Relaxed structures from a DFT study of an N vacancy near the interface of Al2O3 on GaN(0001)

They can include metastable forms and reference structures, such as a clean host or a free molecule. Learned potentials proposed many of the starting structures, and made any amorphous part.

A periodic cell (Al52Ga75H4N74O79, charge -4, net moment 1 μB), relaxed in r2SCAN:
284
Lattice="11.4785 0 0 -0.4415 11.47 0 -0.3313 -0.3754 23.6772" pbc="T T T"
N 7.861 5.498 0.012
N 0.79 10.09 0.012
N 8.736 2.455 0.09
N 2.526 4.005 0.064
N 10.952 4.788 0.103
N 4.748 6.266 0.146
N 6.958 8.555 0.135
N 6.536 0.173 0.216
N 0.332 1.688 0.165
N 1.683 7.063 0.23
N 3.906 9.369 0.177
N 10.042 7.838 0.276
N 9.15 10.889 0.274
Ga 5.156 1.487 0.667
Ga 2.153 2.189 0.693
Ga 7.354 3.74 0.671
Ga 4.313 4.471 0.744
Ga 2.54 10.629 0.74
Ga 10.471 3.007 0.756
Ga 1.222 5.244 0.793
Ga 9.573 6.007 0.794
Ga 6.553 6.75 0.77
Ga 3.479 7.574 0.811
Ga 0.342 8.361 0.824
Ga 5.667 9.83 0.831
Ga 10.965 11.34 0.793
Ga 8.293 0.733 0.851
Ga 8.678 9.083 0.886
N 5.178 1.446 2.65
N 2.103 2.196 2.653
N 10.488 2.968 2.7
N 7.386 3.733 2.662
N 4.305 4.494 2.694
N 1.217 5.262 2.725
N 9.596 6.02 2.734
N 6.52 6.79 2.724
N 3.43 7.563 2.739
N 2.534 10.621 2.697
N 10.943 11.374 2.73
N 8.275 0.691 2.772
N 0.344 8.334 2.752
N 8.711 9.091 2.802
N 5.64 9.855 2.761
Ga 3.426 0.935 3.344
Ga 5.632 3.218 3.338
Ga 2.546 3.97 3.344
Ga 6.495 0.185 3.38
Ga 0.344 1.699 3.356
Ga 8.715 2.486 3.374
Ga 10.922 4.747 3.37
Ga 7.828 5.502 3.37
Ga 4.751 6.275 3.367
Ga 1.665 7.045 3.385
Ga 10.05 7.804 3.392
Ga 6.947 8.568 3.422
Ga 3.859 9.352 3.384
Ga 0.788 10.114 3.403
Ga 9.169 10.884 3.405
N 6.502 0.172 5.327
N 3.419 0.928 5.298
N 0.334 1.692 5.308
N 8.722 2.465 5.327
N 5.634 3.224 5.295
N 2.544 3.966 5.286
N 10.906 4.741 5.306
N 7.829 5.52 5.319
N 4.739 6.291 5.314
N 1.646 7.032 5.316
N 10.048 7.804 5.332
N 3.852 9.338 5.33
N 0.776 10.103 5.339
N 9.17 10.875 5.348
N 6.954 8.583 5.361
Ga 4.301 4.502 5.939
Ga 1.205 5.235 5.934
Ga 11.38 -0.087 5.994
Ga 8.274 0.677 5.976
Ga 5.175 1.448 5.962
Ga 2.095 2.195 5.971
Ga 10.493 2.962 5.982
Ga 7.394 3.74 5.967
Ga 9.598 6.026 5.978
Ga 6.503 6.793 5.98
Ga 3.394 7.551 5.992
Ga 0.337 8.31 5.994
Ga 8.737 9.084 5.997
Ga 5.612 9.857 5.988
Ga 2.539 10.62 5.985
N 1.178 5.168 7.837
N -0.094 -0.091 7.94
N 8.271 0.668 7.928
N 5.164 1.461 7.908
N 2.087 2.178 7.925
N 10.49 2.942 7.937
N 7.399 3.752 7.915
N 4.299 4.522 7.878
N 9.593 6.033 7.924
N 6.505 6.816 7.922
N 3.356 7.551 7.929
N 0.335 8.312 7.92
N 8.753 9.087 7.945
N 5.601 9.869 7.935
N 2.534 10.623 7.925
Ga 5.616 3.253 8.524
Ga 2.546 3.97 8.528
Ga 6.966 8.615 8.543
Ga 6.488 0.197 8.568
Ga 3.411 0.924 8.594
Ga 0.336 1.672 8.626
Ga 8.717 2.457 8.552
Ga 10.905 4.747 8.573
Ga 7.83 5.548 8.58
Ga 4.712 6.324 8.553
Ga 10.089 7.795 8.625
Ga 3.819 9.319 8.592
Ga 0.782 10.078 8.601
Ga 9.182 10.881 8.586
Ga 1.581 6.933 8.703
N 6.476 0.26 10.515
N 8.733 2.478 10.491
N 5.631 3.295 10.454
N 2.614 3.948 10.482
N 10.898 4.781 10.535
N 7.813 5.576 10.545
N 4.711 6.391 10.473
N 7.004 8.681 10.476
N 3.829 9.36 10.529
N 0.799 10.144 10.54
N 9.205 10.907 10.537
N 3.405 0.952 10.551
N 0.33 1.676 10.627
N 10.152 7.794 10.582
Ga 1.365 5.443 10.858
Ga 10.484 2.995 11.116
Ga 7.394 3.76 11.057
Ga 4.34 4.61 11.072
Ga 6.464 6.899 11.095
Ga 8.817 9.111 11.099
Ga 5.611 9.915 11.054
Ga 8.27 0.688 11.173
Ga 5.144 1.553 11.165
Ga 2.11 2.244 11.189
Ga 2.538 10.637 11.2
Ga -0.074 -0.157 11.278
Ga 9.582 6.056 11.254
Ga 3.187 7.593 11.31
Ga 0.621 8.262 11.264
H 8.304 0.657 12.71
O 1.031 5.055 12.75
O 7.322 3.396 12.894
O 4.785 4.792 12.943
O 6.638 7.392 12.875
O 5.419 10.039 12.896
O 4.828 1.935 12.96
O 4.026 7.579 12.988
O 9.073 9.014 12.952
O 1.84 2.483 13.056
O 10.39 3.009 13.08
O 9.055 6.134 13.146
O -0.232 10.753 13.098
O 2.589 10.888 13.122
O 0.163 7.896 13.328
Al 5.608 3.327 13.739
Al 0.504 3.635 13.736
Al 8.198 7.68 13.673
Al 5.382 8.425 13.82
Al 8.74 2.912 13.868
Al 4.07 6.105 13.929
Al 0.848 6.388 13.871
Al 4.216 10.899 13.91
Al 10.595 9.251 14.034
Al 1.149 11.209 14.297
Al 2.816 2.459 14.546
O 2.435 6.19 14.728
O 8.634 1.346 14.759
O -0.288 5.256 14.813
Al 9.351 5.733 14.907
O 6.976 8.619 14.895
O 5.5 0.494 15.032
O 4.118 3.6 15.021
O 4.309 9.447 14.985
O 0.39 0.858 15.121
O 9.575 7.613 15.136
O 8.978 4.012 15.191
O 5.087 6.808 15.165
O 9.461 10.255 15.239
Al 10.136 0.518 15.341
O 2.988 0.83 15.281
O 6.632 2.99 15.25
O 0.751 9.746 15.277
O 1.326 3.215 15.366
Al 7.001 1.19 15.592
O 7.543 5.932 15.718
Al 7.98 9.638 15.961
Al 6.51 7.312 16.157
Al 7.469 4.216 16.305
Al 4.462 0.866 16.506
Al 2.442 6.488 16.472
Al 0.615 1.973 16.606
Al -0.129 5.029 16.594
O 7.242 11.092 16.55
Al 4.367 3.975 16.736
Al 4.079 9.165 16.656
O 10.318 1.405 16.843
O 2.586 8.221 16.825
O 0.796 6.418 16.948
Al 1 9.151 16.888
O 9.769 5.812 16.976
Al 9.621 7.595 17.012
O 7.982 8.289 17.128
O 6.138 1.441 17.22
O 3.823 2.394 17.324
O 5.938 4.513 17.404
O 3.26 5.234 17.414
O 5.343 8.09 17.372
O 10.799 8.869 17.429
O -0.059 3.524 17.509
O 3.962 10.762 17.455
O 8.515 3.809 17.782
Al 9.589 2.459 18.017
Al 7.149 0.369 18.072
O 1.473 1.371 18.079
O 1.569 9.867 18.479
O 8.498 1.19 18.749
Al 9.081 5.353 18.687
Al 3.355 2.351 19.024
O 9.707 7.226 19.008
Al 5.07 7.687 19.071
Al 10.265 9.281 19.107
Al 1.523 -0.009 19.191
Al 5.91 4.654 19.226
O 5.904 10.793 19.241
O 2.137 3.683 19.314
O 8.675 10.118 19.32
Al 4.083 10.659 19.346
O -0.636 11.002 19.294
Al 0.316 3.46 19.379
Al 2.929 5.331 19.351
O 4.653 6.02 19.421
O 3.743 8.818 19.41
O 10.573 2.182 19.508
O 10.719 4.955 19.452
O 1.686 6.651 19.474
O 3.393 0.614 19.578
Al 1.944 8.454 19.649
Al 9.86 0.49 19.665
O 4.833 3.281 19.689
O 7.558 5.223 19.699
Al -0.183 6.664 19.808
O 6.504 8.091 19.933
Al 7.114 9.684 19.851
O 0.122 8.502 20.068
O 1.576 -0.272 21.112
O 6.741 2.09 21.314
O 0.545 3.627 21.292
O 3.054 5.127 21.279
O 3.973 10.627 21.3
O 9.315 0.621 21.392
O 3.39 2.289 21.504
O 5.818 4.787 21.5
O 10.789 6.322 21.545
O 2.044 8.668 21.46
Al 5.254 2.944 21.57
O 8.969 3.855 21.559
O 7.24 9.763 21.618
Al 3.157 0.46 21.671
Al 7.616 5.141 21.655
O 8.027 6.931 21.71
O 4.824 7.65 21.719
O 10.017 9.267 21.707
Al 0.472 9.601 21.757
Al 8.351 2.132 21.888
Al 2.235 3.647 21.87
Al 10.613 4.52 21.907
Al 6.631 8.073 21.889
Al 4.479 5.9 21.97
Al 3.666 9.014 22.012
Al 9.634 7.53 22.134
Al 8.761 10.479 22.142
H -0.02 1.287 22.82
H 6.241 -0.235 22.872
H 1.347 6.714 22.886
N 3.092 0.51 23.623
N 5.257 2.869 23.613

A periodic cell (Al52Ga75H4N74O79, charge -4, net moment 1 μB), relaxed in r2SCAN:
284
Lattice="11.4785 0 0 -0.4415 11.47 0 -0.3313 -0.3754 23.6772" pbc="T T T"
N 7.855 5.493 0.016
N 0.787 10.093 0.008
N 8.734 2.455 0.087
N 2.521 4.004 0.074
N 10.948 4.788 0.093
N 4.746 6.262 0.14
N 6.957 8.553 0.129
N 6.534 0.177 0.212
N 0.33 1.694 0.163
N 1.682 7.064 0.223
N 3.907 9.368 0.173
N 10.039 7.834 0.264
N 9.145 10.89 0.26
Ga 5.151 1.487 0.671
Ga 2.152 2.191 0.696
Ga 7.348 3.736 0.669
Ga 4.308 4.471 0.744
Ga 2.539 10.63 0.73
Ga 8.293 0.735 0.841
Ga 10.468 3.013 0.753
Ga 1.216 5.246 0.785
Ga 9.571 6.004 0.783
Ga 6.549 6.75 0.762
Ga 3.48 7.574 0.799
Ga 0.337 8.362 0.809
Ga 5.669 9.833 0.818
Ga 10.958 11.345 0.776
Ga 8.678 9.085 0.869
N 5.175 1.459 2.653
N 2.1 2.214 2.657
N 10.486 2.984 2.699
N 7.381 3.742 2.662
N 4.298 4.503 2.696
N 1.214 5.275 2.717
N 9.594 6.024 2.723
N 6.52 6.8 2.713
N 3.432 7.577 2.727
N 0.341 8.347 2.736
N 5.644 9.872 2.745
N 2.535 10.641 2.683
N 10.937 11.394 2.712
N 8.275 0.707 2.763
N 8.707 9.106 2.783
Ga 3.421 0.954 3.344
Ga 5.626 3.233 3.343
Ga 6.496 0.201 3.372
Ga 0.341 1.715 3.354
Ga 8.712 2.499 3.373
Ga 2.538 3.991 3.354
Ga 10.926 4.763 3.374
Ga 7.826 5.512 3.364
Ga 4.752 6.286 3.357
Ga 1.663 7.058 3.371
Ga 10.041 7.813 3.367
Ga 6.944 8.581 3.406
Ga 3.861 9.373 3.36
Ga 0.786 10.134 3.374
Ga 9.167 10.898 3.392
N 6.502 0.206 5.314
N 3.412 0.968 5.296
N 0.333 1.72 5.303
N 8.717 2.489 5.323
N 5.622 3.251 5.299
N 2.529 4.007 5.299
N 10.917 4.767 5.31
N 7.823 5.536 5.309
N 4.743 6.307 5.296
N 1.649 7.064 5.295
N 10.03 7.818 5.295
N 6.947 8.605 5.339
N 3.859 9.385 5.295
N 0.777 10.144 5.297
N 9.167 10.899 5.33
Ga 3.41 7.595 5.945
Ga 0.32 8.35 5.93
Ga 11.379 -0.063 5.982
Ga 8.273 0.698 5.976
Ga 5.171 1.474 5.966
Ga 2.088 2.236 5.986
Ga 10.491 2.988 5.982
Ga 7.385 3.761 5.971
Ga 4.289 4.532 5.953
Ga 1.202 5.288 5.975
Ga 9.594 6.042 5.968
Ga 6.503 6.817 5.972
Ga 8.733 9.104 5.976
Ga 5.619 9.891 5.974
Ga 2.535 10.652 5.965
N 0.285 8.384 7.814
N -0.096 -0.061 7.919
N 8.27 0.692 7.924
N 5.158 1.493 7.909
N 2.077 2.246 7.941
N 10.486 2.973 7.928
N 7.379 3.768 7.918
N 4.276 4.56 7.895
N 1.175 5.282 7.896
N 9.581 6.037 7.902
N 6.506 6.845 7.91
N 3.41 7.626 7.852
N 8.744 9.113 7.91
N 5.628 9.921 7.91
N 2.534 10.668 7.895
Ga 5.591 3.284 8.539
Ga 4.705 6.374 8.533
Ga 6.971 8.647 8.536
Ga 6.486 0.24 8.588
Ga 3.397 0.965 8.588
Ga 0.322 1.693 8.619
Ga 8.712 2.479 8.553
Ga 2.507 4.057 8.579
Ga 10.896 4.775 8.596
Ga 7.821 5.568 8.577
Ga 10.083 7.81 8.585
Ga 3.848 9.386 8.56
Ga 0.782 10.092 8.58
Ga 9.186 10.893 8.576
Ga 1.608 7.128 8.653
N 6.473 0.336 10.549
N 3.372 1 10.54
N 8.68 2.458 10.486
N 5.569 3.327 10.474
N 2.505 4.082 10.542
N 10.757 4.667 10.547
N 7.767 5.571 10.533
N 4.689 6.441 10.455
N 10.125 7.742 10.505
N 7.023 8.703 10.466
N 3.949 9.522 10.476
N 0.844 10.03 10.495
N 9.219 10.895 10.523
N 0.312 1.638 10.604
Ga 0.954 7.773 10.944
Ga 10.428 2.899 11.143
Ga 7.359 3.761 11.055
Ga 4.293 4.668 11.085
Ga 1.04 5.362 11.123
Ga 6.463 6.922 11.089
Ga 8.872 9.078 11.074
Ga 5.687 9.979 11.073
Ga 8.285 0.679 11.182
Ga 5.079 1.597 11.206
Ga 2.066 2.28 11.163
Ga 9.548 6.051 11.241
Ga 3.346 7.792 11.223
Ga 2.528 10.637 11.171
Ga -0.459 11.214 11.236
H 8.344 0.634 12.718
O 7.292 3.366 12.892
O 1.056 4.808 12.946
O 4.784 4.853 12.928
O 6.684 7.392 12.861
O 9.138 8.984 12.931
O 5.453 10.005 12.911
O 4.634 2.103 13.018
O 1.821 2.273 13.039
O 4.048 7.576 12.954
O 10.363 2.904 13.103
O 9.056 6.093 13.132
O -0.173 10.757 13.07
O 2.632 10.891 13.083
Al 8.247 7.67 13.675
O 0.193 7.846 13.699
Al 0.524 3.363 13.817
Al 5.614 3.411 13.768
Al 5.417 8.376 13.827
Al 8.713 2.87 13.887
Al 4.039 6.128 13.945
Al 0.811 6.277 13.927
Al 4.214 10.802 13.922
Al 10.677 9.272 13.971
Al 1.628 -0.175 14.263
Al 3.031 2.41 14.36
O 8.64 1.308 14.781
O 2.434 6.163 14.769
O -0.351 5.228 14.907
Al 9.32 5.688 14.906
O 6.989 8.603 14.897
O 5.506 0.468 14.971
O 0.359 0.943 15.029
O 4.163 3.673 15.019
O 4.308 9.391 14.995
O 5.113 6.829 15.126
O 3.029 0.83 15.242
O 6.636 2.949 15.247
O 8.948 3.971 15.207
O 9.431 7.526 15.18
O 9.509 10.217 15.219
Al 10.154 0.488 15.344
O 1.452 3.155 15.373
O 0.841 9.931 15.353
Al 7.002 1.141 15.574
O 7.494 5.866 15.772
Al 8.019 9.601 15.945
Al 6.518 7.295 16.159
Al 7.454 4.162 16.341
Al 4.467 0.832 16.474
Al 2.389 6.445 16.509
O 7.264 11.052 16.53
Al 0.681 1.959 16.578
Al -0.189 5.004 16.647
Al 4.351 3.967 16.743
Al 4.053 9.114 16.66
O 2.548 8.185 16.848
O 10.382 1.313 16.876
Al 1.009 9.195 16.887
Al 9.59 7.561 17.022
O 9.722 5.782 17.056
O 0.786 6.319 17.087
O 6.137 1.38 17.194
O 7.967 8.295 17.168
O 3.841 2.367 17.297
O 5.926 4.454 17.435
O 3.272 5.226 17.449
O 5.321 8.042 17.376
O 10.811 8.821 17.413
O 3.953 10.73 17.442
O -0.083 3.472 17.509
O 8.515 3.745 17.808
Al 7.166 0.326 18.048
Al 9.627 2.411 17.997
O 1.527 1.373 18.098
O 1.583 9.861 18.502
O 8.508 1.152 18.732
Al 9.061 5.3 18.715
Al 3.3 2.309 18.964
O 9.71 7.234 19.054
Al 5.066 7.656 19.075
Al 10.271 9.239 19.095
Al 1.526 -0.026 19.205
Al 5.889 4.612 19.24
O 5.911 10.759 19.223
O 2.121 3.664 19.32
O 8.69 10.094 19.34
Al 4.087 10.642 19.332
O -0.626 10.973 19.285
Al 0.307 3.43 19.388
Al 2.926 5.305 19.363
O 3.75 8.8 19.427
O 10.58 2.144 19.519
O 10.707 4.922 19.488
O 4.651 5.996 19.463
O 1.701 6.635 19.526
O 3.403 0.598 19.597
Al 9.863 0.455 19.656
O 4.792 3.252 19.697
O 7.54 5.189 19.715
Al 1.95 8.438 19.656
Al -0.172 6.647 19.801
Al 7.12 9.648 19.831
O 6.503 8.059 19.936
O 0.133 8.494 20.078
O 1.572 -0.272 21.123
O 6.727 2.074 21.326
O 0.541 3.594 21.308
O 3.047 5.1 21.296
O 3.985 10.62 21.308
O 9.309 0.609 21.387
O 3.388 2.271 21.548
O 5.81 4.758 21.513
O 2.046 8.668 21.47
Al 5.231 2.922 21.563
O 8.962 3.841 21.564
O 10.8 6.313 21.55
O 7.236 9.744 21.605
Al 3.163 0.449 21.666
Al 7.606 5.121 21.657
O 8.024 6.91 21.715
O 4.824 7.638 21.729
O 10.019 9.256 21.716
Al 0.47 9.592 21.747
Al 8.345 2.118 21.88
Al 2.231 3.625 21.877
Al 10.611 4.511 21.887
Al 6.63 8.058 21.88
Al 4.476 5.885 21.956
Al 3.672 9.008 22.004
Al 9.634 7.518 22.117
Al 8.754 10.465 22.125
H -0.016 1.303 22.818
H 6.234 -0.223 22.868
H 1.345 6.713 22.88
N 3.09 0.508 23.631
N 5.253 2.865 23.626

A periodic cell (Al52Ga75H4N74O79, charge -3), relaxed in r2SCAN:
284
Lattice="11.4785 0 0 -0.4415 11.47 0 -0.3313 -0.3754 23.6772" pbc="T T T"
N 7.856 5.491 0.023
N 0.788 10.092 0.013
N 8.736 2.454 0.091
N 2.523 4.002 0.076
N 10.949 4.785 0.088
N 4.748 6.261 0.141
N 6.96 8.552 0.132
N 6.534 0.176 0.214
N 0.332 1.691 0.164
N 1.683 7.063 0.223
N 3.908 9.367 0.173
N 10.04 7.832 0.265
N 9.145 10.888 0.258
Ga 5.152 1.484 0.673
Ga 2.153 2.191 0.695
Ga 7.35 3.734 0.67
Ga 4.309 4.471 0.743
Ga 2.542 10.627 0.728
Ga 8.295 0.733 0.839
Ga 10.47 3.013 0.75
Ga 1.215 5.244 0.78
Ga 9.574 6.002 0.779
Ga 6.55 6.749 0.761
Ga 3.482 7.572 0.796
Ga 0.337 8.359 0.808
Ga 5.67 9.831 0.816
Ga 10.957 11.342 0.774
Ga 8.68 9.083 0.866
N 5.177 1.456 2.653
N 2.103 2.212 2.654
N 10.489 2.981 2.695
N 7.384 3.738 2.661
N 4.301 4.501 2.693
N 1.216 5.272 2.711
N 9.597 6.021 2.719
N 6.522 6.798 2.711
N 3.434 7.574 2.723
N 0.343 8.344 2.732
N 5.646 9.869 2.742
N 2.537 10.639 2.679
N 10.94 11.392 2.708
N 8.277 0.704 2.76
N 8.709 9.104 2.779
Ga 3.422 0.951 3.343
Ga 5.628 3.231 3.342
Ga 6.498 0.198 3.37
Ga 0.343 1.712 3.352
Ga 8.716 2.497 3.37
Ga 2.54 3.99 3.352
Ga 10.928 4.761 3.371
Ga 7.829 5.511 3.361
Ga 4.754 6.284 3.354
Ga 1.666 7.056 3.367
Ga 10.043 7.81 3.363
Ga 6.947 8.579 3.404
Ga 3.863 9.371 3.357
Ga 0.788 10.132 3.372
Ga 9.169 10.895 3.389
N 6.503 0.205 5.308
N 3.413 0.967 5.289
N 0.335 1.719 5.296
N 8.719 2.488 5.316
N 5.624 3.249 5.293
N 2.53 4.005 5.291
N 10.918 4.766 5.303
N 7.825 5.534 5.302
N 4.745 6.306 5.288
N 1.651 7.063 5.288
N 10.031 7.817 5.287
N 6.949 8.604 5.333
N 3.86 9.385 5.287
N 0.778 10.143 5.291
N 9.168 10.899 5.323
Ga 3.412 7.594 5.942
Ga 0.321 8.349 5.928
Ga 11.38 -0.065 5.981
Ga 8.275 0.697 5.974
Ga 5.172 1.472 5.964
Ga 2.089 2.235 5.984
Ga 10.493 2.987 5.981
Ga 7.387 3.759 5.969
Ga 4.29 4.53 5.95
Ga 1.204 5.286 5.973
Ga 9.595 6.041 5.965
Ga 6.504 6.815 5.969
Ga 8.735 9.103 5.974
Ga 5.62 9.889 5.972
Ga 2.536 10.651 5.964
N 3.413 7.624 7.845
N 0.287 8.383 7.808
N -0.094 -0.062 7.913
N 8.272 0.691 7.916
N 5.16 1.491 7.902
N 2.079 2.244 7.934
N 10.488 2.971 7.921
N 7.382 3.766 7.91
N 4.278 4.558 7.888
N 1.177 5.28 7.89
N 9.583 6.035 7.894
N 6.509 6.842 7.903
N 8.745 9.112 7.903
N 5.63 9.919 7.904
N 2.536 10.667 7.889
Ga 5.593 3.282 8.537
Ga 4.707 6.373 8.53
Ga 6.972 8.645 8.533
Ga 6.488 0.238 8.586
Ga 3.398 0.963 8.587
Ga 0.325 1.692 8.619
Ga 8.714 2.478 8.551
Ga 2.509 4.056 8.577
Ga 10.898 4.775 8.594
Ga 7.823 5.566 8.575
Ga 10.085 7.809 8.581
Ga 3.849 9.384 8.558
Ga 0.783 10.09 8.579
Ga 9.188 10.892 8.574
Ga 1.611 7.128 8.653
N 4.69 6.439 10.45
N 6.475 0.334 10.543
N 3.373 0.999 10.535
N 8.682 2.457 10.481
N 5.572 3.325 10.468
N 2.507 4.082 10.536
N 10.76 4.668 10.542
N 7.768 5.57 10.527
N 10.128 7.741 10.5
N 7.024 8.702 10.46
N 3.949 9.52 10.471
N 0.844 10.027 10.492
N 9.22 10.895 10.518
N 0.315 1.638 10.599
Ga 0.945 7.782 10.946
Ga 10.43 2.899 11.142
Ga 7.362 3.76 11.054
Ga 4.296 4.666 11.083
Ga 1.045 5.366 11.118
Ga 6.464 6.921 11.087
Ga 8.873 9.078 11.073
Ga 5.688 9.977 11.071
Ga 8.286 0.679 11.179
Ga 5.082 1.595 11.203
Ga 2.068 2.28 11.164
Ga 9.549 6.051 11.238
Ga 3.345 7.788 11.22
Ga 2.529 10.636 11.171
Ga -0.458 11.213 11.236
H 8.345 0.633 12.716
O 7.295 3.365 12.889
O 1.057 4.819 12.941
O 4.784 4.85 12.924
O 6.683 7.392 12.858
O 9.137 8.985 12.928
O 5.451 10.003 12.908
O 4.639 2.097 13.012
O 1.821 2.282 13.037
O 4.046 7.572 12.951
O 10.365 2.908 13.1
O 9.056 6.094 13.126
O -0.173 10.757 13.069
O 2.632 10.89 13.08
Al 8.245 7.671 13.672
O 0.193 7.846 13.677
Al 0.524 3.375 13.815
Al 5.615 3.407 13.765
Al 5.415 8.375 13.824
Al 8.715 2.869 13.887
Al 4.039 6.125 13.944
Al 0.814 6.281 13.931
Al 4.215 10.803 13.92
Al 10.677 9.27 13.97
Al 1.629 -0.183 14.265
Al 3.026 2.409 14.363
O 8.644 1.307 14.781
O 2.435 6.163 14.773
O -0.348 5.231 14.907
Al 9.322 5.687 14.896
O 6.99 8.601 14.896
O 5.509 0.466 14.971
O 0.365 0.932 15.04
O 4.162 3.67 15.016
O 4.307 9.39 14.992
O 5.114 6.827 15.125
O 3.031 0.826 15.241
O 6.64 2.95 15.245
O 8.954 3.971 15.207
O 9.438 7.523 15.175
O 9.51 10.214 15.22
Al 10.156 0.485 15.348
O 1.445 3.155 15.374
O 0.842 9.917 15.351
Al 7.005 1.142 15.573
O 7.5 5.867 15.772
Al 8.018 9.602 15.944
Al 6.519 7.294 16.156
Al 7.458 4.163 16.339
Al 4.47 0.83 16.471
Al 2.392 6.442 16.513
O 7.265 11.053 16.533
Al 0.68 1.959 16.58
Al -0.188 5.004 16.648
Al 4.352 3.965 16.739
Al 4.055 9.113 16.657
O 10.382 1.315 16.88
O 2.552 8.182 16.858
Al 1.012 9.191 16.889
Al 9.591 7.561 17.014
O 9.727 5.785 17.07
O 0.79 6.314 17.094
O 6.137 1.381 17.193
O 7.971 8.297 17.169
O 3.841 2.366 17.294
O 5.926 4.455 17.432
O 5.322 8.041 17.378
O 10.815 8.814 17.419
O 3.953 10.728 17.444
O -0.082 3.475 17.518
O 3.275 5.223 17.456
O 8.514 3.746 17.813
Al 7.164 0.327 18.048
Al 9.623 2.41 18.002
O 1.53 1.379 18.11
O 1.586 9.86 18.508
O 8.506 1.15 18.739
Al 9.061 5.3 18.722
Al 3.291 2.304 18.954
O 9.71 7.233 19.074
Al 5.066 7.654 19.075
Al 10.27 9.233 19.097
Al 1.525 -0.027 19.208
Al 5.888 4.607 19.231
O 5.91 10.759 19.226
O 2.122 3.661 19.336
Al 4.087 10.641 19.33
O -0.626 10.97 19.29
Al 0.308 3.424 19.389
Al 2.926 5.303 19.364
O 3.753 8.799 19.443
O 8.693 10.092 19.358
O 10.577 2.142 19.525
O 10.701 4.914 19.517
O 4.653 5.994 19.476
O 1.7 6.633 19.534
O 3.402 0.598 19.607
Al 9.863 0.452 19.657
O 4.791 3.25 19.701
O 7.536 5.184 19.723
Al 1.951 8.436 19.659
Al -0.171 6.646 19.808
Al 7.117 9.646 19.831
O 6.502 8.057 19.941
O 0.134 8.496 20.088
O 1.57 -0.27 21.134
O 6.723 2.065 21.341
O 0.542 3.578 21.318
O 3.044 5.102 21.305
O 3.988 10.623 21.319
O 9.313 0.609 21.395
O 5.809 4.751 21.53
O 2.046 8.667 21.478
O 3.395 2.269 21.564
Al 5.229 2.921 21.56
O 8.957 3.838 21.572
O 10.808 6.315 21.563
O 7.232 9.743 21.609
Al 3.166 0.449 21.665
Al 7.602 5.116 21.655
O 8.023 6.906 21.723
O 4.828 7.636 21.739
O 10.021 9.255 21.728
Al 0.47 9.59 21.745
Al 8.345 2.115 21.88
Al 2.233 3.622 21.874
Al 10.611 4.509 21.87
Al 6.631 8.056 21.878
Al 4.477 5.884 21.952
Al 3.674 9.006 21.999
Al 9.635 7.515 22.114
Al 8.752 10.462 22.12
H -0.014 1.302 22.82
H 6.233 -0.223 22.87
H 1.345 6.713 22.88
N 3.09 0.508 23.639
N 5.255 2.862 23.639
